Relaxed surfaces of Ca3AlAs3 (Pnma)

Miller indices refer to the conventional cell with roughly a = 12.2 Å, b = 4.2 Å, c = 13.4 Å. A slab's termination, or an adsorbate's site, needn't be the most stable one. Unless it was free, the lattice is the bulk crystal's, which may come from another functional.

A (001) slab (4 Al, 12 As and 12 Ca atoms), relaxed in r2SCAN+rVV10:
28
Lattice="4.1837 0 0 0 12.1723 0 0 0 28.3927" pbc="T T F"
Ca 1.046 4.458 7.847
As 3.138 11.081 9.034
As 3.138 3.11 9.101
Ca 1.046 0.793 9.161
As 1.046 6.56 9.61
Ca 1.046 9.391 10.13
Al 3.138 5.435 10.307
Ca 1.046 3.371 11.443
Al 3.138 11.463 11.462
As 1.046 0.563 12.247
As 3.138 9.182 12.442
As 3.138 4.827 12.705
Ca 1.046 6.972 12.754
Ca 1.046 10.387 14.132
Ca 3.138 1.786 14.261
Ca 3.138 5.2 15.639
As 1.046 7.345 15.688
As 1.046 2.99 15.95
As 3.138 11.609 16.146
Al 1.046 0.709 16.93
Ca 3.138 8.801 16.949
Al 1.046 6.737 18.086
Ca 3.138 2.782 18.262
As 3.138 5.612 18.783
Ca 3.138 11.379 19.232
As 1.046 9.062 19.292
As 1.046 1.091 19.358
Ca 3.138 7.715 20.546

A (001) slab with O added as an adsorbate (8 Al, 24 As, 24 Ca and 1 O atoms), relaxed in r2SCAN+rVV10 with the first 42 atoms held:
57
Lattice="8.3674 0 0 0 12.1723 0 0 0 28.3927" pbc="T T F"
Ca 1.046 4.458 6.597
Ca 5.23 4.458 6.597
As 3.138 11.081 7.784
As 7.321 11.081 7.784
Ca 1.046 0.793 7.911
Ca 5.23 0.793 7.911
As 3.138 3.11 7.851
As 7.321 3.11 7.851
As 1.046 6.56 8.36
As 5.23 6.56 8.36
Ca 1.046 9.391 8.88
Ca 5.23 9.391 8.88
Al 3.138 5.435 9.057
Al 7.321 5.435 9.057
Ca 1.046 3.371 10.193
Ca 5.23 3.371 10.193
Al 3.138 11.463 10.212
Al 7.321 11.463 10.212
As 1.046 0.563 10.997
As 5.23 0.563 10.997
As 3.138 9.182 11.192
As 7.321 9.182 11.192
As 3.138 4.827 11.455
As 7.321 4.827 11.455
Ca 1.046 6.972 11.504
Ca 5.23 6.972 11.504
Ca 1.046 10.387 12.882
Ca 5.23 10.387 12.882
Ca 3.138 1.786 13.011
Ca 7.321 1.786 13.011
Ca 3.138 5.2 14.389
Ca 7.321 5.2 14.389
As 1.046 7.345 14.438
As 5.23 7.345 14.438
As 1.046 2.99 14.7
As 5.23 2.99 14.7
As 3.138 11.609 14.896
As 7.321 11.609 14.896
Al 1.046 0.709 15.68
Al 5.23 0.709 15.68
Ca 3.138 8.801 15.699
Ca 7.321 8.801 15.699
Al 1.046 6.678 16.784
Al 5.231 6.768 16.871
Ca 3.125 2.8 17.016
Ca 7.334 2.8 17.017
As 3.135 5.623 17.547
As 7.324 5.623 17.548
As 1.047 9.095 17.845
Ca 3.183 11.406 17.988
Ca 7.276 11.407 17.988
As 1.045 1.078 18.109
As 5.229 1.137 18.104
As 5.23 9.071 18.087
Ca 3.057 7.737 19.372
Ca 7.406 7.741 19.371
O 1.048 8.538 19.672

A (001) slab with O added as an adsorbate (8 Al, 24 As, 24 Ca and 1 O atoms), relaxed in r2SCAN+rVV10 with the first 42 atoms held:
57
Lattice="8.3674 0 0 0 12.1723 0 0 0 28.3927" pbc="T T F"
Ca 1.046 4.458 6.597
Ca 5.23 4.458 6.597
As 3.138 11.081 7.784
As 7.321 11.081 7.784
Ca 1.046 0.793 7.911
Ca 5.23 0.793 7.911
As 3.138 3.11 7.851
As 7.321 3.11 7.851
As 1.046 6.56 8.36
As 5.23 6.56 8.36
Ca 1.046 9.391 8.88
Ca 5.23 9.391 8.88
Al 3.138 5.435 9.057
Al 7.321 5.435 9.057
Ca 1.046 3.371 10.193
Ca 5.23 3.371 10.193
Al 3.138 11.463 10.212
Al 7.321 11.463 10.212
As 1.046 0.563 10.997
As 5.23 0.563 10.997
As 3.138 9.182 11.192
As 7.321 9.182 11.192
As 3.138 4.827 11.455
As 7.321 4.827 11.455
Ca 1.046 6.972 11.504
Ca 5.23 6.972 11.504
Ca 1.046 10.387 12.882
Ca 5.23 10.387 12.882
Ca 3.138 1.786 13.011
Ca 7.321 1.786 13.011
Ca 3.138 5.2 14.389
Ca 7.321 5.2 14.389
As 1.046 7.345 14.438
As 5.23 7.345 14.438
As 1.046 2.99 14.7
As 5.23 2.99 14.7
As 3.138 11.609 14.896
As 7.321 11.609 14.896
Al 1.046 0.709 15.68
Al 5.23 0.709 15.68
Ca 3.138 8.801 15.699
Ca 7.321 8.801 15.699
Al 1.046 6.72 16.83
Al 5.23 6.763 16.848
Ca 3.286 2.819 16.977
Ca 7.174 2.818 16.978
As 3.148 5.608 17.521
As 7.311 5.608 17.521
As 1.046 8.987 18.002
As 5.229 1.047 18.126
As 1.047 1.395 18.057
As 5.23 9.087 18.051
Ca 2.987 11.409 18.125
Ca 7.474 11.411 18.126
O 1.047 12.019 19.052
Ca 3.148 7.709 19.293
Ca 7.312 7.709 19.293

A (001) slab with O added as an adsorbate (8 Al, 24 As, 24 Ca and 1 O atoms, net moment 0.7 μB), relaxed in r2SCAN+rVV10 with the first 42 atoms held:
57
Lattice="8.3674 0 0 0 12.1723 0 0 0 28.3927" pbc="T T F"
Ca 1.046 4.458 6.597
Ca 5.23 4.458 6.597
As 3.138 11.081 7.784
As 7.321 11.081 7.784
Ca 1.046 0.793 7.911
Ca 5.23 0.793 7.911
As 3.138 3.11 7.851
As 7.321 3.11 7.851
As 1.046 6.56 8.36
As 5.23 6.56 8.36
Ca 1.046 9.391 8.88
Ca 5.23 9.391 8.88
Al 3.138 5.435 9.057
Al 7.321 5.435 9.057
Ca 1.046 3.371 10.193
Ca 5.23 3.371 10.193
Al 3.138 11.463 10.212
Al 7.321 11.463 10.212
As 1.046 0.563 10.997
As 5.23 0.563 10.997
As 3.138 9.182 11.192
As 7.321 9.182 11.192
As 3.138 4.827 11.455
As 7.321 4.827 11.455
Ca 1.046 6.972 11.504
Ca 5.23 6.972 11.504
Ca 1.046 10.387 12.882
Ca 5.23 10.387 12.882
Ca 3.138 1.786 13.011
Ca 7.321 1.786 13.011
Ca 3.138 5.2 14.389
Ca 7.321 5.2 14.389
As 1.046 7.345 14.438
As 5.23 7.345 14.438
As 1.046 2.99 14.7
As 5.23 2.99 14.7
As 3.138 11.609 14.896
As 7.321 11.609 14.896
Al 1.046 0.709 15.68
Al 5.23 0.709 15.68
Ca 3.138 8.801 15.699
Ca 7.321 8.801 15.699
Al 5.23 6.885 16.923
Ca 3.142 2.844 17.037
Ca 7.317 2.844 17.037
As 3.2 5.685 17.382
As 7.259 5.684 17.383
Al 1.046 6.722 17.766
As 1.046 9.292 17.832
Ca 3.135 11.346 18.006
Ca 7.324 11.346 18.006
As 1.046 1.136 18.108
As 5.23 1.115 18.112
As 5.229 9.091 18.146
Ca 2.981 7.708 19.525
Ca 7.48 7.71 19.525
O 1.046 6.777 19.58

A (001) slab with O added as an adsorbate (8 Al, 24 As, 24 Ca and 1 O atoms), relaxed in r2SCAN+rVV10 with the first 42 atoms held:
57
Lattice="8.3674 0 0 0 12.1723 0 0 0 28.3927" pbc="T T F"
Ca 1.046 4.458 6.597
Ca 5.23 4.458 6.597
As 3.138 11.081 7.784
As 7.321 11.081 7.784
Ca 1.046 0.793 7.911
Ca 5.23 0.793 7.911
As 3.138 3.11 7.851
As 7.321 3.11 7.851
As 1.046 6.56 8.36
As 5.23 6.56 8.36
Ca 1.046 9.391 8.88
Ca 5.23 9.391 8.88
Al 3.138 5.435 9.057
Al 7.321 5.435 9.057
Ca 1.046 3.371 10.193
Ca 5.23 3.371 10.193
Al 3.138 11.463 10.212
Al 7.321 11.463 10.212
As 1.046 0.563 10.997
As 5.23 0.563 10.997
As 3.138 9.182 11.192
As 7.321 9.182 11.192
As 3.138 4.827 11.455
As 7.321 4.827 11.455
Ca 1.046 6.972 11.504
Ca 5.23 6.972 11.504
Ca 1.046 10.387 12.882
Ca 5.23 10.387 12.882
Ca 3.138 1.786 13.011
Ca 7.321 1.786 13.011
Ca 3.138 5.2 14.389
Ca 7.321 5.2 14.389
As 1.046 7.345 14.438
As 5.23 7.345 14.438
As 1.046 2.99 14.7
As 5.23 2.99 14.7
As 3.138 11.609 14.896
As 7.321 11.609 14.896
Al 1.046 0.709 15.68
Al 5.23 0.709 15.68
Ca 3.138 8.801 15.699
Ca 7.321 8.801 15.699
Al 1.042 6.782 16.835
Al 5.231 6.774 16.831
Ca 2.988 2.852 17.173
Ca 7.467 2.852 17.172
As 3.138 5.695 17.532
As 7.319 5.693 17.542
As 1.045 9.156 18.046
Ca 3.267 11.363 17.953
Ca 7.189 11.363 17.952
As 5.228 1.16 18.114
As 5.229 9.083 18.056
As 1.045 0.924 18.221
O 1.041 2.744 18.269
Ca 3.122 7.772 19.315
Ca 7.336 7.774 19.318

A (001) slab with O added as an adsorbate (8 Al, 24 As, 24 Ca and 1 O atoms), relaxed in r2SCAN+rVV10 with the first 42 atoms held:
57
Lattice="8.3674 0 0 0 12.1723 0 0 0 28.3927" pbc="T T F"
Ca 1.046 4.458 6.597
Ca 5.23 4.458 6.597
As 3.138 11.081 7.784
As 7.321 11.081 7.784
Ca 1.046 0.793 7.911
Ca 5.23 0.793 7.911
As 3.138 3.11 7.851
As 7.321 3.11 7.851
As 1.046 6.56 8.36
As 5.23 6.56 8.36
Ca 1.046 9.391 8.88
Ca 5.23 9.391 8.88
Al 3.138 5.435 9.057
Al 7.321 5.435 9.057
Ca 1.046 3.371 10.193
Ca 5.23 3.371 10.193
Al 3.138 11.463 10.212
Al 7.321 11.463 10.212
As 1.046 0.563 10.997
As 5.23 0.563 10.997
As 3.138 9.182 11.192
As 7.321 9.182 11.192
As 3.138 4.827 11.455
As 7.321 4.827 11.455
Ca 1.046 6.972 11.504
Ca 5.23 6.972 11.504
Ca 1.046 10.387 12.882
Ca 5.23 10.387 12.882
Ca 3.138 1.786 13.011
Ca 7.321 1.786 13.011
Ca 3.138 5.2 14.389
Ca 7.321 5.2 14.389
As 1.046 7.345 14.438
As 5.23 7.345 14.438
As 1.046 2.99 14.7
As 5.23 2.99 14.7
As 3.138 11.609 14.896
As 7.321 11.609 14.896
Al 1.046 0.709 15.68
Al 5.23 0.709 15.68
Ca 3.138 8.801 15.699
Ca 7.321 8.801 15.699
Al 1.046 6.822 16.866
Al 5.228 6.839 16.931
Ca 3.132 2.838 17.052
Ca 7.329 2.838 17.052
As 3.134 5.679 17.468
As 7.323 5.682 17.47
As 1.046 9.186 17.838
Ca 3.149 11.287 18.033
Ca 7.312 11.287 18.037
As 1.047 1.077 18.101
As 5.231 1.092 18.101
As 5.232 9.048 18.141
Ca 2.789 7.581 19.729
Ca 7.688 7.577 19.736
O 1.056 7.256 20.695

A (001) slab with S added as an adsorbate (8 Al, 24 As, 24 Ca and 1 S atoms), relaxed in r2SCAN+rVV10 with the first 42 atoms held:
57
Lattice="8.3674 0 0 0 12.1723 0 0 0 28.3927" pbc="T T F"
Ca 1.046 4.458 6.597
Ca 5.23 4.458 6.597
As 3.138 11.081 7.784
As 7.321 11.081 7.784
Ca 1.046 0.793 7.911
Ca 5.23 0.793 7.911
As 3.138 3.11 7.851
As 7.321 3.11 7.851
As 1.046 6.56 8.36
As 5.23 6.56 8.36
Ca 1.046 9.391 8.88
Ca 5.23 9.391 8.88
Al 3.138 5.435 9.057
Al 7.321 5.435 9.057
Ca 1.046 3.371 10.193
Ca 5.23 3.371 10.193
Al 3.138 11.463 10.212
Al 7.321 11.463 10.212
As 1.046 0.563 10.997
As 5.23 0.563 10.997
As 3.138 9.182 11.192
As 7.321 9.182 11.192
As 3.138 4.827 11.455
As 7.321 4.827 11.455
Ca 1.046 6.972 11.504
Ca 5.23 6.972 11.504
Ca 1.046 10.387 12.882
Ca 5.23 10.387 12.882
Ca 3.138 1.786 13.011
Ca 7.321 1.786 13.011
Ca 3.138 5.2 14.389
Ca 7.321 5.2 14.389
As 1.046 7.345 14.438
As 5.23 7.345 14.438
As 1.046 2.99 14.7
As 5.23 2.99 14.7
As 3.138 11.609 14.896
As 7.321 11.609 14.896
Al 1.046 0.709 15.68
Al 5.23 0.709 15.68
Ca 3.138 8.801 15.699
Ca 7.321 8.801 15.699
Al 1.049 6.589 16.791
Al 5.23 6.762 16.854
Ca 3.138 2.775 17.013
Ca 7.322 2.771 17.012
As 3.152 5.599 17.556
As 7.312 5.599 17.555
As 1.048 9.099 17.709
As 1.046 1.086 18.098
As 5.23 1.098 18.109
As 5.23 9.054 18.06
Ca 3.144 11.382 18.079
Ca 7.315 11.386 18.068
Ca 3.082 7.746 19.335
Ca 7.371 7.743 19.328
S 1.043 9.416 20.023

A (001) slab with S added as an adsorbate (8 Al, 24 As, 24 Ca and 1 S atoms), relaxed in r2SCAN+rVV10 with the first 42 atoms held:
57
Lattice="8.3674 0 0 0 12.1723 0 0 0 28.3927" pbc="T T F"
Ca 1.046 4.458 6.597
Ca 5.23 4.458 6.597
As 3.138 11.081 7.784
As 7.321 11.081 7.784
Ca 1.046 0.793 7.911
Ca 5.23 0.793 7.911
As 3.138 3.11 7.851
As 7.321 3.11 7.851
As 1.046 6.56 8.36
As 5.23 6.56 8.36
Ca 1.046 9.391 8.88
Ca 5.23 9.391 8.88
Al 3.138 5.435 9.057
Al 7.321 5.435 9.057
Ca 1.046 3.371 10.193
Ca 5.23 3.371 10.193
Al 3.138 11.463 10.212
Al 7.321 11.463 10.212
As 1.046 0.563 10.997
As 5.23 0.563 10.997
As 3.138 9.182 11.192
As 7.321 9.182 11.192
As 3.138 4.827 11.455
As 7.321 4.827 11.455
Ca 1.046 6.972 11.504
Ca 5.23 6.972 11.504
Ca 1.046 10.387 12.882
Ca 5.23 10.387 12.882
Ca 3.138 1.786 13.011
Ca 7.321 1.786 13.011
Ca 3.138 5.2 14.389
Ca 7.321 5.2 14.389
As 1.046 7.345 14.438
As 5.23 7.345 14.438
As 1.046 2.99 14.7
As 5.23 2.99 14.7
As 3.138 11.609 14.896
As 7.321 11.609 14.896
Al 1.046 0.709 15.68
Al 5.23 0.709 15.68
Ca 3.138 8.801 15.699
Ca 7.321 8.801 15.699
Al 1.046 6.748 16.829
Al 5.229 6.776 16.85
Ca 3.28 2.856 16.98
Ca 7.177 2.857 16.983
As 3.146 5.64 17.535
As 7.313 5.641 17.535
As 1.046 9.026 17.969
As 5.229 9.101 18.039
As 5.228 1.086 18.108
As 1.045 1.454 18.071
Ca 3.077 11.409 18.088
Ca 7.378 11.41 18.087
Ca 3.131 7.758 19.301
Ca 7.327 7.758 19.301
S 1.043 12.134 19.775

A (001) slab with S added as an adsorbate (8 Al, 24 As, 24 Ca and 1 S atoms), relaxed in r2SCAN+rVV10 with the first 42 atoms held:
57
Lattice="8.3674 0 0 0 12.1723 0 0 0 28.3927" pbc="T T F"
Ca 1.046 4.458 6.597
Ca 5.23 4.458 6.597
As 3.138 11.081 7.784
As 7.321 11.081 7.784
Ca 1.046 0.793 7.911
Ca 5.23 0.793 7.911
As 3.138 3.11 7.851
As 7.321 3.11 7.851
As 1.046 6.56 8.36
As 5.23 6.56 8.36
Ca 1.046 9.391 8.88
Ca 5.23 9.391 8.88
Al 3.138 5.435 9.057
Al 7.321 5.435 9.057
Ca 1.046 3.371 10.193
Ca 5.23 3.371 10.193
Al 3.138 11.463 10.212
Al 7.321 11.463 10.212
As 1.046 0.563 10.997
As 5.23 0.563 10.997
As 3.138 9.182 11.192
As 7.321 9.182 11.192
As 3.138 4.827 11.455
As 7.321 4.827 11.455
Ca 1.046 6.972 11.504
Ca 5.23 6.972 11.504
Ca 1.046 10.387 12.882
Ca 5.23 10.387 12.882
Ca 3.138 1.786 13.011
Ca 7.321 1.786 13.011
Ca 3.138 5.2 14.389
Ca 7.321 5.2 14.389
As 1.046 7.345 14.438
As 5.23 7.345 14.438
As 1.046 2.99 14.7
As 5.23 2.99 14.7
As 3.138 11.609 14.896
As 7.321 11.609 14.896
Al 1.046 0.709 15.68
Al 5.23 0.709 15.68
Ca 3.138 8.801 15.699
Ca 7.321 8.801 15.699
Al 0.955 6.806 16.84
Al 5.315 6.808 16.838
Ca 7.322 2.752 17.009
Ca 3.138 2.82 17.247
As 3.135 5.709 17.283
As 7.318 5.581 17.533
Ca 7.321 11.345 17.995
Ca 3.138 11.354 17.978
As 1.036 1.052 18.111
As 5.24 1.053 18.11
As 1.03 9.035 18.075
As 5.242 9.036 18.074
S 3.146 4.966 19.417
Ca 3.135 7.64 19.376
Ca 7.318 7.648 19.356

A (001) slab with S added as an adsorbate (8 Al, 24 As, 24 Ca and 1 S atoms), relaxed in r2SCAN+rVV10 with the first 42 atoms held:
57
Lattice="8.3674 0 0 0 12.1723 0 0 0 28.3927" pbc="T T F"
Ca 1.046 4.458 6.597
Ca 5.23 4.458 6.597
As 3.138 11.081 7.784
As 7.321 11.081 7.784
Ca 1.046 0.793 7.911
Ca 5.23 0.793 7.911
As 3.138 3.11 7.851
As 7.321 3.11 7.851
As 1.046 6.56 8.36
As 5.23 6.56 8.36
Ca 1.046 9.391 8.88
Ca 5.23 9.391 8.88
Al 3.138 5.435 9.057
Al 7.321 5.435 9.057
Ca 1.046 3.371 10.193
Ca 5.23 3.371 10.193
Al 3.138 11.463 10.212
Al 7.321 11.463 10.212
As 1.046 0.563 10.997
As 5.23 0.563 10.997
As 3.138 9.182 11.192
As 7.321 9.182 11.192
As 3.138 4.827 11.455
As 7.321 4.827 11.455
Ca 1.046 6.972 11.504
Ca 5.23 6.972 11.504
Ca 1.046 10.387 12.882
Ca 5.23 10.387 12.882
Ca 3.138 1.786 13.011
Ca 7.321 1.786 13.011
Ca 3.138 5.2 14.389
Ca 7.321 5.2 14.389
As 1.046 7.345 14.438
As 5.23 7.345 14.438
As 1.046 2.99 14.7
As 5.23 2.99 14.7
As 3.138 11.609 14.896
As 7.321 11.609 14.896
Al 1.046 0.709 15.68
Al 5.23 0.709 15.68
Ca 3.138 8.801 15.699
Ca 7.321 8.801 15.699
Al 1.046 6.752 16.828
Al 5.23 6.754 16.819
Ca 3.091 2.809 17.098
Ca 7.363 2.812 17.092
As 3.149 5.651 17.491
As 7.311 5.651 17.49
Ca 3.272 11.304 17.986
Ca 7.186 11.303 17.987
As 5.229 1.107 18.113
As 5.23 9.032 18.072
As 1.046 9.095 18.051
As 1.047 0.826 18.223
S 1.038 2.966 18.881
Ca 3.118 7.687 19.307
Ca 7.342 7.686 19.308
